Relaxed structures: P-3m1 Tm2O2S(01-11) on P42/mnm MgF2(100)

2 cells of Tm2O2S(01-11) on 4 of MgF2(100), with [11-2-3] along [01-2]; the film is strained by +3.1% and +0.6% in the plane and −1.3% along its normal. The learned potential PET-MAD placed the film on the substrate, for up to three pairs of terminations. DFT then relaxed up to 6 Å on each side of the interface, with the rest of the substrate held and the rest of the film rigid, and the same atoms of each slab alone.

The interface (64 F, 32 Mg, 28 O, 14 S and 28 Tm atoms), relaxed in r2SCAN+rVV10:
166
Lattice="6.0533 4.5863 0 -6.0533 4.5863 0 0 0 51.84" pbc="T T F"
F -0.001 1.638 6.677
F -3.028 6.224 6.677
F -0.001 6.224 6.677
F 3.026 6.224 6.677
Mg -1.514 2.237 7.659
Mg 1.513 2.237 7.659
Mg -1.514 6.823 7.659
Mg 1.513 6.823 7.659
F -3.027 3.308 8.506
F 0 3.308 8.506
F 3.026 3.308 8.506
F 0 7.894 8.506
F -4.541 5.539 9.119
F -1.514 5.539 9.119
F 1.513 5.539 9.119
F 4.539 5.539 9.119
Mg -0.001 0.003 9.997
Mg -3.028 4.589 9.997
Mg -0.001 4.589 9.997
Mg 3.026 4.589 9.997
F -4.54 3.659 10.886
F -1.514 3.659 10.886
F 1.513 3.659 10.886
F 4.54 3.659 10.886
F 0 1.375 11.407
F -3.027 5.961 11.407
F 0 5.961 11.407
F 3.027 5.961 11.407
Mg -1.513 2.293 12.307
Mg 1.513 2.293 12.307
Mg -1.513 6.879 12.307
Mg 1.513 6.879 12.307
F -3.027 3.198 13.212
F 0 3.198 13.212
F 3.027 3.198 13.212
F 0 7.784 13.212
F -4.54 5.491 13.695
F -1.513 5.491 13.695
F 1.513 5.491 13.695
F 4.54 5.491 13.695
Mg 0 0 14.6
Mg -3.027 4.586 14.6
Mg 0 4.586 14.6
Mg 3.027 4.586 14.6
F -4.54 3.681 15.505
F -1.513 3.681 15.505
F 1.513 3.681 15.505
F 4.54 3.682 15.505
F 0 1.388 15.989
F -3.027 5.975 15.989
F 0 5.975 15.989
F 3.027 5.975 15.989
Mg -1.513 2.293 16.893
Mg 1.513 2.293 16.893
Mg -1.513 6.879 16.893
Mg 1.513 6.879 16.893
F -3.027 3.198 17.798
F 0 3.198 17.798
F 3.027 3.198 17.798
F 0 7.784 17.798
F -4.54 5.491 18.282
F -1.513 5.491 18.282
F 1.513 5.491 18.282
F 4.54 5.491 18.282
Mg 0 0 19.186
Mg -3.027 4.586 19.186
Mg 0 4.586 19.186
Mg 3.027 4.586 19.186
F -4.543 3.653 20.091
F -1.513 3.675 20.114
F 1.507 3.677 20.083
F 4.552 3.67 20.105
F -0.043 1.412 20.566
F 0.007 5.94 20.631
F 3.041 5.926 20.644
F -3.002 5.961 20.597
Mg -1.508 2.298 21.544
Mg 1.479 2.297 21.456
Mg 1.513 6.843 21.526
Mg -1.476 6.887 21.522
F 3.006 3.177 22.336
F -3.05 3.214 22.37
F 0.063 7.81 22.445
F -0.008 3.221 22.479
F -4.622 5.407 22.71
F -1.504 5.542 22.996
F 4.557 5.517 23.033
F 1.561 5.573 23.061
Mg -3.076 4.636 23.653
Mg 3.123 4.417 23.781
Mg -0.063 4.58 24.026
Mg 6.031 4.602 23.98
F -1.404 7.853 24.491
F -1.835 3.571 24.674
F 1.587 3.755 24.682
F -4.393 5.118 25.009
O -0.283 5.103 25.966
S 4.773 5.32 26.489
O 2.831 2.816 26.663
Tm -1.174 6.965 26.744
Tm 1.743 4.626 26.83
S 1.671 7.437 26.816
Tm -1.541 3.458 26.946
Tm 1.57 1.195 27.143
O 0.461 3.112 27.757
O -2.368 5.264 27.75
O 2.137 5.003 28.94
O -0.874 7.326 28.893
Tm 1.237 6.929 29.547
Tm 4.228 4.614 29.558
S -1.984 2.835 29.699
S -5 5.178 29.709
Tm 0.864 3.417 29.884
Tm -2.116 5.701 29.856
O 2.995 3.027 30.535
O -0.039 5.334 30.532
O 4.555 4.955 31.72
O 1.529 7.248 31.72
Tm -2.397 2.279 32.395
Tm -5.423 4.572 32.395
S 0.43 2.834 32.539
S -2.597 5.127 32.539
Tm 3.262 3.387 32.682
Tm 0.235 5.681 32.682
O 2.361 5.298 33.359
O -0.666 7.591 33.359
O -2.116 2.646 34.557
O -5.143 4.939 34.557
Tm 0.012 2.263 35.232
Tm -3.014 4.556 35.232
S 2.839 2.818 35.376
S -0.188 5.112 35.376
Tm 2.644 5.665 35.52
Tm -0.383 7.958 35.52
O 4.77 5.282 36.196
O 1.743 7.576 36.196
O 0.293 2.63 37.394
O -2.734 4.923 37.394
Tm 2.421 2.247 38.069
Tm -0.606 4.541 38.069
S 2.221 5.096 38.214
S -0.806 7.389 38.214
Tm -1.001 1.063 38.357
Tm -4.027 3.356 38.357
O -1.902 2.973 39.033
O -4.928 5.266 39.033
O 2.69 2.595 40.283
O -0.337 4.888 40.283
Tm 1.787 4.536 40.954
Tm -1.24 6.829 40.954
S 4.643 5.079 41.116
S 1.616 7.372 41.116
Tm -1.594 3.301 41.319
Tm -4.621 5.595 41.319
O 0.534 2.942 42.028
O -2.493 5.235 42.028
O 2.118 4.923 43.105
O -0.908 7.216 43.105
Tm 4.215 4.54 43.821
Tm 1.189 6.833 43.821
S -2.045 2.739 44.219
Tm 0.895 3.354 44.208
S -5.072 5.032 44.219
Tm -2.131 5.647 44.208
O 3.017 2.993 44.809
O -0.01 5.286 44.809

The strained slab of P-3m1 Tm2O2S(01-11) alone (28 O, 14 S and 28 Tm atoms), relaxed in r2SCAN+rVV10:
70
Lattice="6.0533 4.5863 0 -6.0533 4.5863 0 0 0 32" pbc="T T F"
O 2.723 2.617 6.817
O -0.304 4.91 6.817
S 4.756 5.152 7.334
S 1.729 7.445 7.334
Tm 1.785 4.511 7.365
Tm -1.242 6.804 7.365
Tm -1.499 3.359 7.741
Tm -4.526 5.652 7.741
O 0.582 2.958 8.413
O -2.445 5.251 8.413
O 2.158 4.939 9.482
O -0.868 7.232 9.482
Tm 4.277 4.568 10.138
Tm 1.251 6.861 10.138
S -1.947 2.802 10.347
S -4.974 5.095 10.347
Tm 0.923 3.359 10.509
Tm -2.104 5.652 10.509
O 3.029 2.986 11.146
O 0.002 5.279 11.146
O 4.59 4.901 12.345
O 1.563 7.194 12.345
Tm -2.362 2.225 13.02
Tm -5.389 4.518 13.02
S 0.465 2.781 13.164
S -2.562 5.074 13.164
Tm 3.296 3.334 13.307
Tm 0.269 5.627 13.307
O 2.395 5.245 13.984
O -0.631 7.538 13.984
O -2.081 2.592 15.182
O -5.108 4.885 15.182
Tm 0.047 2.209 15.857
Tm -2.98 4.503 15.857
S 2.873 2.765 16.001
S -0.153 5.058 16.001
Tm 2.678 5.611 16.144
Tm -0.349 7.904 16.144
O 4.804 5.229 16.821
O 1.777 7.522 16.821
O 0.327 2.576 18.019
O -2.699 4.869 18.019
Tm 2.455 2.194 18.694
Tm -0.571 4.487 18.694
S 2.256 5.042 18.838
S -0.771 7.335 18.838
Tm -0.966 1.009 18.982
Tm -3.993 3.302 18.982
O -1.867 2.92 19.658
O -4.894 5.213 19.658
O 2.725 2.542 20.908
O -0.302 4.835 20.908
Tm 1.821 4.482 21.579
Tm -1.205 6.775 21.579
S 4.677 5.026 21.741
S 1.651 7.319 21.741
Tm -1.559 3.248 21.944
Tm -4.586 5.541 21.944
O 0.568 2.888 22.652
O -2.458 5.181 22.652
O 2.153 4.869 23.73
O -0.874 7.162 23.73
Tm 4.25 4.486 24.445
Tm 1.223 6.78 24.445
S -2.011 2.685 24.844
Tm 0.93 3.3 24.832
S -5.037 4.978 24.844
Tm -2.097 5.593 24.832
O 3.051 2.939 25.434
O 0.025 5.232 25.434
